Relaxed structures: I4/mmm Ba4As2O(001) on P-4m2 AlInP2(100) [zincblende (110)]

5 cells of Ba4As2O(001) on 6 of AlInP2(100), with [120] along [001]; the film is strained by +4.5% and −0.9% in the plane and −0.8% along its normal. The learned potential PET-MAD placed the film on the substrate, for up to three pairs of terminations. DFT then relaxed up to 6 Å on each side of the interface, with the rest of the substrate held and the rest of the film rigid, and the same atoms of each slab alone.

The interface (30 Al, 30 As, 60 Ba, 30 In, 15 O and 60 P atoms), relaxed in r2SCAN+rVV10:
225
Lattice="0 11.3759 0 -11.9988 0 0 0 0 57.6" pbc="T T F"
P -8.002 1.447 6.826
P -4.002 1.447 6.826
P -0.003 1.447 6.826
P -8.002 7.135 6.826
P -4.002 7.135 6.826
P -0.003 7.135 6.826
Al -10.001 2.474 7.5
Al -6.002 2.474 7.5
Al -2.002 2.474 7.5
Al -10.001 8.162 7.5
Al -6.002 8.162 7.5
Al -2.002 8.162 7.5
In -11.997 0.021 8.951
In -7.998 0.021 8.951
In -3.998 0.021 8.951
In -11.997 5.709 8.951
In -7.998 5.709 8.951
In -3.998 5.709 8.951
P -9.999 4.163 9.118
P -5.999 4.163 9.118
P -2 4.163 9.118
P -9.999 9.851 9.118
P -5.999 9.851 9.118
P -2 9.851 9.118
P -7.998 1.526 11.038
P -3.999 1.526 11.038
P 0.001 1.526 11.038
P -7.998 7.214 11.038
P -3.999 7.214 11.038
P 0.001 7.214 11.038
Al -9.998 2.829 11.095
Al -5.998 2.829 11.095
Al -1.999 2.829 11.095
Al -9.998 8.517 11.095
Al -5.998 8.517 11.095
Al -1.999 8.517 11.095
In -7.999 0 13.067
In -4 0 13.067
In 0 0 13.067
P -9.999 4.138 13.067
P -5.999 4.138 13.067
P -2 4.138 13.067
In -7.999 5.688 13.067
In -4 5.688 13.067
In 0 5.688 13.067
P -9.999 9.826 13.067
P -5.999 9.826 13.067
P -2 9.826 13.067
P -7.999 1.55 15.067
P -4 1.55 15.067
P 0 1.55 15.067
Al -9.999 2.844 15.067
Al -5.999 2.844 15.067
Al -2 2.844 15.067
P -7.999 7.238 15.067
P -4 7.238 15.067
P 0 7.238 15.067
Al -9.999 8.532 15.067
Al -5.999 8.532 15.067
Al -2 8.532 15.067
In -7.999 0 17.067
In -4 0 17.067
In 0 0 17.067
P -9.999 4.138 17.067
P -5.999 4.138 17.067
P -2 4.138 17.067
In -7.999 5.688 17.067
In -4 5.688 17.067
In 0 5.688 17.067
P -9.999 9.826 17.067
P -5.999 9.826 17.067
P -2 9.826 17.067
P -7.999 1.55 19.066
P -4 1.55 19.066
P 0 1.55 19.066
Al -9.999 2.844 19.066
Al -5.999 2.844 19.066
Al -2 2.844 19.066
P -7.999 7.238 19.066
P -4 7.238 19.066
P 0 7.238 19.066
Al -9.999 8.532 19.066
Al -5.999 8.532 19.066
Al -2 8.532 19.066
P -6.013 4.162 21.023
In -3.939 5.587 20.973
P -6.045 9.848 21.035
P -10.015 9.868 21.039
P -1.999 9.901 21.014
In -8.036 0.048 21.064
In -4.04 0.022 21.108
P -10.01 4.115 21.075
P -1.921 4.087 21.087
In -11.972 5.734 21.14
In -8.011 5.694 21.117
In -0.009 0.072 21.169
P -3.858 7.352 22.797
Al -5.963 2.935 23.046
Al -9.985 8.495 22.969
Al -5.929 8.51 22.992
Al -1.796 8.637 23.004
P -4.121 1.481 23.128
P -8.065 1.712 23.143
Al -2.138 2.742 23.063
Al -10.217 2.928 23.134
P -11.951 7.199 23.176
P -7.958 7.217 23.152
P -0.072 1.438 23.38
In -7.744 10.961 24.378
In -4.007 5.727 24.655
P -10.314 4.449 24.944
P -5.617 9.806 24.923
P -9.711 9.622 25.041
P -6.081 4.221 25.052
P -1.814 9.727 25.111
P -2.551 3.729 25.168
In -8.069 5.84 25.356
In -11.669 11.17 25.568
Ba -3.789 0.792 26.14
In -3.657 8.327 26.158
In -0.337 3.862 26.303
Ba -11.582 7.382 26.268
Ba -8.505 2.541 26.735
Ba -7.343 9.407 27.587
Ba -4.736 4.952 27.856
As -8.279 6.231 28.052
As -10.727 11.293 28.127
As -5.977 1.719 28.505
As -1.262 4.371 28.606
As -4.01 8.521 28.649
Ba -1.254 9.836 30.241
Ba -10.714 5.286 30.417
Ba -8.496 0.681 30.544
Ba -0.034 1.879 30.576
Ba -3.563 2.834 30.642
Ba -7.243 3.984 30.689
O -4.844 5.122 30.742
Ba -9.767 8.705 30.669
Ba -4.882 10.9 30.706
Ba -2.399 6.417 30.769
Ba -6.14 7.412 30.775
O -7.329 9.729 30.794
O -2.396 0.58 31.009
O -9.666 2.977 31.001
O -0.027 7.55 30.978
As -6.066 1.79 32.902
As -1.267 4.066 32.902
As -8.466 6.341 32.902
As -3.667 8.616 32.902
As -10.866 10.891 32.902
Ba -2.469 0.654 33.582
Ba -9.668 2.929 33.582
Ba -4.869 5.204 33.582
Ba -0.069 7.479 33.582
Ba -7.269 9.755 33.582
Ba -6.069 1.792 36.15
Ba -1.27 4.067 36.15
Ba -8.469 6.342 36.15
Ba -3.669 8.617 36.15
Ba -10.869 10.893 36.15
As -2.468 0.654 36.832
As -9.668 2.929 36.832
As -4.868 5.205 36.832
As -0.069 7.48 36.832
As -7.268 9.755 36.832
Ba -8.466 0.653 39.141
O -6.067 1.793 39.139
Ba -0.069 1.792 39.14
Ba -3.667 2.928 39.141
Ba -7.268 4.067 39.14
O -1.268 4.068 39.139
Ba -10.866 5.203 39.141
O -8.467 6.343 39.139
Ba -2.468 6.343 39.14
Ba -6.067 7.478 39.141
Ba -9.668 8.618 39.14
O -3.668 8.618 39.139
Ba -1.267 9.754 39.141
O -10.867 10.893 39.139
Ba -4.868 10.893 39.14
As -2.467 0.653 41.451
As -9.666 2.928 41.451
As -4.866 5.203 41.451
As -0.067 7.478 41.451
As -7.266 9.754 41.451
Ba -6.069 1.791 42.131
Ba -1.269 4.066 42.131
Ba -8.469 6.342 42.131
Ba -3.669 8.617 42.131
Ba -10.868 10.892 42.131
Ba -2.47 0.654 44.698
Ba -9.669 2.929 44.698
Ba -4.869 5.205 44.698
Ba -0.07 7.48 44.698
Ba -7.269 9.755 44.698
As -6.068 1.792 45.38
As -1.268 4.067 45.38
As -8.468 6.342 45.38
As -3.668 8.617 45.38
As -10.868 10.893 45.38
Ba -8.463 0.657 47.796
Ba -3.664 2.932 47.796
Ba -10.863 5.207 47.796
Ba -6.064 7.483 47.796
Ba -1.264 9.758 47.796
Ba -0.06 1.792 47.852
Ba -7.259 4.067 47.852
Ba -2.459 6.342 47.852
Ba -9.659 8.618 47.852
Ba -4.859 10.893 47.852
O -2.461 0.654 48.189
O -9.66 2.929 48.189
O -4.861 5.204 48.189
O -0.061 7.48 48.189
O -7.261 9.755 48.189
As -6.053 1.785 50.034
As -1.254 4.06 50.034
As -8.453 6.335 50.034
As -3.653 8.611 50.034
As -10.853 10.886 50.034
Ba -2.473 0.663 50.748
Ba -9.672 2.938 50.748
Ba -4.873 5.214 50.748
Ba -0.073 7.489 50.748
Ba -7.273 9.764 50.748

The strained slab of I4/mmm Ba4As2O(001) alone (30 As, 60 Ba and 15 O atoms), relaxed in r2SCAN+rVV10:
105
Lattice="0 11.3759 0 -11.9988 0 0 0 0 38.4" pbc="T T F"
Ba -9.678 2.955 7.649
Ba -4.878 5.214 7.644
Ba -0.018 7.492 7.644
Ba -7.213 9.765 7.648
Ba -2.455 0.669 7.651
As -6.021 1.797 8.311
As -1.216 4.068 8.309
As -8.432 6.345 8.306
As -3.65 8.629 8.309
As -10.837 10.896 8.311
O -2.439 0.663 10.203
O -9.642 2.94 10.199
O -4.842 5.213 10.191
O -0.035 7.488 10.19
O -7.234 9.763 10.198
Ba -8.439 0.663 10.545
Ba -0.038 1.79 10.5
Ba -7.242 4.07 10.495
Ba -2.44 6.351 10.472
Ba -9.633 8.624 10.49
Ba -4.837 10.902 10.507
Ba -3.635 2.943 10.558
Ba -10.845 5.212 10.573
Ba -6.038 7.488 10.568
Ba -1.241 9.761 10.554
As -6.036 1.8 12.968
As -1.236 4.075 12.968
As -8.436 6.35 12.968
As -3.636 8.625 12.968
As -10.836 10.9 12.968
Ba -2.439 0.663 13.648
Ba -9.638 2.938 13.648
Ba -4.839 5.213 13.648
Ba -0.039 7.489 13.648
Ba -7.239 9.764 13.648
Ba -6.039 1.801 16.216
Ba -1.239 4.076 16.216
Ba -8.439 6.351 16.216
Ba -3.639 8.627 16.216
Ba -10.838 10.902 16.216
As -2.438 0.663 16.898
As -9.637 2.939 16.898
As -4.838 5.214 16.898
As -0.038 7.489 16.898
As -7.238 9.764 16.898
Ba -8.436 0.662 19.207
O -6.037 1.802 19.205
Ba -0.038 1.801 19.206
Ba -3.637 2.937 19.207
Ba -7.238 4.077 19.206
O -1.238 4.077 19.205
Ba -10.836 5.213 19.207
O -8.437 6.352 19.205
Ba -2.438 6.352 19.206
Ba -6.037 7.488 19.207
Ba -9.637 8.627 19.206
O -3.637 8.627 19.205
Ba -1.237 9.763 19.207
O -10.837 10.903 19.205
Ba -4.838 10.902 19.206
As -2.436 0.662 21.516
As -9.636 2.937 21.516
As -4.836 5.213 21.516
As -0.037 7.488 21.516
As -7.236 9.763 21.516
Ba -6.039 1.801 22.197
Ba -1.239 4.076 22.197
Ba -8.438 6.351 22.197
Ba -3.639 8.626 22.197
Ba -10.838 10.901 22.197
Ba -2.439 0.663 24.764
Ba -9.639 2.939 24.764
Ba -4.839 5.214 24.764
Ba -0.04 7.489 24.764
Ba -7.239 9.764 24.764
As -6.038 1.801 25.446
As -1.238 4.076 25.446
As -8.438 6.351 25.446
As -3.638 8.627 25.446
As -10.837 10.902 25.446
Ba -8.433 0.666 27.862
Ba -0.03 1.801 27.918
Ba -3.634 2.941 27.862
Ba -7.229 4.077 27.918
Ba -10.833 5.217 27.862
Ba -2.429 6.352 27.918
Ba -6.033 7.492 27.862
Ba -9.629 8.627 27.918
Ba -1.234 9.767 27.862
Ba -4.829 10.902 27.918
O -2.431 0.663 28.255
O -9.63 2.938 28.255
O -4.831 5.214 28.255
O -0.031 7.489 28.255
O -7.23 9.764 28.255
As -6.023 1.794 30.1
As -1.223 4.069 30.1
As -8.423 6.345 30.1
As -3.623 8.62 30.1
As -10.822 10.895 30.1
Ba -2.443 0.673 30.814
Ba -9.642 2.948 30.814
Ba -4.843 5.223 30.814
Ba -0.043 7.498 30.814
Ba -7.242 9.773 30.814

The interface (30 Al, 30 As, 60 Ba, 30 In, 15 O and 60 P atoms), relaxed in r2SCAN+rVV10:
225
Lattice="0 11.3759 0 -11.9988 0 0 0 0 57.6" pbc="T T F"
P -10.004 3.938 6.95
P -6.004 3.938 6.95
P -2.005 3.938 6.95
P -10.004 9.625 6.95
P -6.004 9.625 6.95
P -2.005 9.625 6.95
In -8.005 5.266 7.532
In -4.005 5.266 7.532
In -0.006 5.266 7.532
In -8.005 10.954 7.532
In -4.005 10.954 7.532
In -0.006 10.954 7.532
Al -9.998 2.82 9.038
Al -5.999 2.82 9.038
Al -1.999 2.82 9.038
Al -9.998 8.508 9.038
Al -5.999 8.508 9.038
Al -1.999 8.508 9.038
P -8 1.528 9.088
P -4 1.528 9.088
P 0 1.528 9.088
P -8 7.216 9.088
P -4 7.216 9.088
P 0 7.216 9.088
P -9.998 4.105 11.081
P -5.998 4.105 11.081
P -1.999 4.105 11.081
In -11.997 5.67 11.128
In -7.997 5.67 11.128
In -3.997 5.67 11.128
P -9.998 9.793 11.081
P -5.998 9.793 11.081
P -1.999 9.793 11.081
In -11.997 11.358 11.128
In -7.997 11.358 11.128
In -3.997 11.358 11.128
P -7.999 1.55 13.096
P -4 1.55 13.096
P 0 1.55 13.096
Al -9.999 2.844 13.096
Al -5.999 2.844 13.096
Al -2 2.844 13.096
P -7.999 7.238 13.096
P -4 7.238 13.096
P 0 7.238 13.096
Al -9.999 8.532 13.096
Al -5.999 8.532 13.096
Al -2 8.532 13.096
In -7.999 0 15.096
In -4 0 15.096
In 0 0 15.096
P -9.999 4.138 15.096
P -5.999 4.138 15.096
P -2 4.138 15.096
In -7.999 5.688 15.096
In -4 5.688 15.096
In 0 5.688 15.096
P -9.999 9.826 15.096
P -5.999 9.826 15.096
P -2 9.826 15.096
P -7.999 1.55 17.096
P -4 1.55 17.096
P 0 1.55 17.096
Al -9.999 2.844 17.096
Al -5.999 2.844 17.096
Al -2 2.844 17.096
P -7.999 7.238 17.096
P -4 7.238 17.096
P 0 7.238 17.096
Al -9.999 8.532 17.096
Al -5.999 8.532 17.096
Al -2 8.532 17.096
In -7.999 0 19.095
In -4 0 19.095
In 0 0 19.095
P -9.999 4.138 19.095
P -5.999 4.138 19.095
P -2 4.138 19.095
In -7.999 5.688 19.095
In -4 5.688 19.095
In 0 5.688 19.095
P -9.999 9.826 19.095
P -5.999 9.826 19.095
P -2 9.826 19.095
Al -1.954 2.8 21.042
Al -2.015 8.504 21.012
P -11.955 1.519 21.083
P -8.004 1.556 21.115
P -3.997 1.566 21.08
Al -6.001 2.847 21.135
Al -10 2.854 21.082
P -11.995 7.238 21.085
Al -6.022 8.502 21.058
P -8.033 7.196 21.171
P -4.009 7.161 21.163
Al -10.012 8.578 21.168
P -1.96 10 22.861
P -6.054 9.958 22.967
In -4.023 0.078 23.137
P -1.896 3.999 23.078
In -3.972 5.461 23.148
In -11.99 5.652 23.062
In -8.119 0.084 23.181
P -10.004 4.102 23.156
In -7.923 5.662 23.249
P -10.066 9.859 23.237
In -11.991 0.23 23.334
P -6.014 4 23.257
Al -1.956 8.112 24.123
Al -5.922 8.152 24.379
Al -1.656 2.225 24.671
Al -10.341 2.376 24.785
P -3.879 7.219 25.02
P -0.057 7.236 25.06
Al -9.958 8.465 25.238
P -3.87 1.385 25.26
P -8.187 1.542 25.294
P -7.832 7.212 25.326
Al -6.024 2.787 25.408
P -0.037 2.76 26.453
Ba -10.542 5.499 27.134
Ba -7.356 10.53 27.131
Ba -1.415 9.21 27.315
As -6.272 3.649 27.744
Ba -5.25 6.8 27.748
As -10.005 8.698 27.738
Ba -3.033 2.929 27.752
As -0.221 1.028 28
As -4.459 10.056 28.433
Ba -9.165 2.258 28.532
As -2.018 5.996 28.51
O -8.001 0.167 29.561
O -10.23 4.639 29.579
Ba -5.723 1.301 30.231
Ba -0.486 3.557 30.34
Ba -10.449 10.636 30.337
O -3.213 2.469 30.419
Ba -7.961 5.499 30.445
Ba -11.588 7.119 30.378
Ba -2.167 0.148 30.505
O -5.748 6.913 30.5
Ba -6.804 9.212 30.592
Ba -3.167 8.12 30.697
O -0.774 9.303 30.724
Ba -4.226 4.73 30.754
As -11.597 1.291 32.806
As -6.798 3.567 32.806
As -1.998 5.842 32.806
As -9.197 8.117 32.806
As -4.398 10.392 32.806
Ba -8 0.155 33.487
Ba -3.201 2.43 33.487
Ba -10.4 4.705 33.487
Ba -5.6 6.98 33.487
Ba -0.801 9.255 33.487
Ba -11.6 1.293 36.054
Ba -6.801 3.568 36.054
Ba -2.001 5.843 36.054
Ba -9.2 8.118 36.054
Ba -4.401 10.393 36.054
As -7.999 0.155 36.736
As -3.2 2.43 36.736
As -10.399 4.705 36.736
As -5.6 6.981 36.736
As -0.8 9.256 36.736
Ba -1.999 0.154 39.046
O -11.598 1.294 39.043
Ba -5.6 1.293 39.044
Ba -9.198 2.429 39.046
O -6.799 3.569 39.043
Ba -0.8 3.568 39.044
Ba -4.398 4.704 39.046
Ba -7.999 5.843 39.044
O -1.999 5.844 39.043
Ba -11.598 6.979 39.046
O -9.198 8.119 39.043
Ba -3.2 8.118 39.044
Ba -6.798 9.254 39.046
Ba -10.399 10.394 39.044
O -4.399 10.394 39.043
As -7.998 0.154 41.355
As -3.198 2.429 41.355
As -10.397 4.704 41.355
As -5.598 6.979 41.355
As -0.798 9.254 41.355
Ba -11.6 1.292 42.035
Ba -6.8 3.567 42.035
Ba -2.001 5.843 42.035
Ba -9.2 8.118 42.035
Ba -4.401 10.393 42.035
Ba -8 0.155 44.603
Ba -3.201 2.43 44.603
Ba -10.4 4.705 44.603
Ba -5.601 6.981 44.603
Ba -0.801 9.256 44.603
As -11.599 1.293 45.285
As -6.8 3.568 45.285
As -2 5.843 45.285
As -9.199 8.118 45.285
As -4.4 10.393 45.285
Ba -1.996 0.158 47.7
Ba -9.195 2.433 47.7
Ba -4.395 4.708 47.7
Ba -11.595 6.983 47.7
Ba -6.795 9.259 47.7
Ba -5.591 1.293 47.756
Ba -0.791 3.568 47.756
Ba -7.991 5.843 47.756
Ba -3.191 8.118 47.756
Ba -10.39 10.394 47.756
O -7.992 0.155 48.093
O -3.193 2.43 48.093
O -10.392 4.705 48.093
O -5.592 6.98 48.093
O -0.793 9.256 48.093
As -11.584 1.286 49.938
As -6.785 3.561 49.938
As -1.985 5.836 49.938
As -9.184 8.111 49.938
As -4.385 10.387 49.938
Ba -8.004 0.164 50.652
Ba -3.204 2.439 50.652
Ba -10.404 4.715 50.652
Ba -5.604 6.99 50.652
Ba -0.805 9.265 50.652
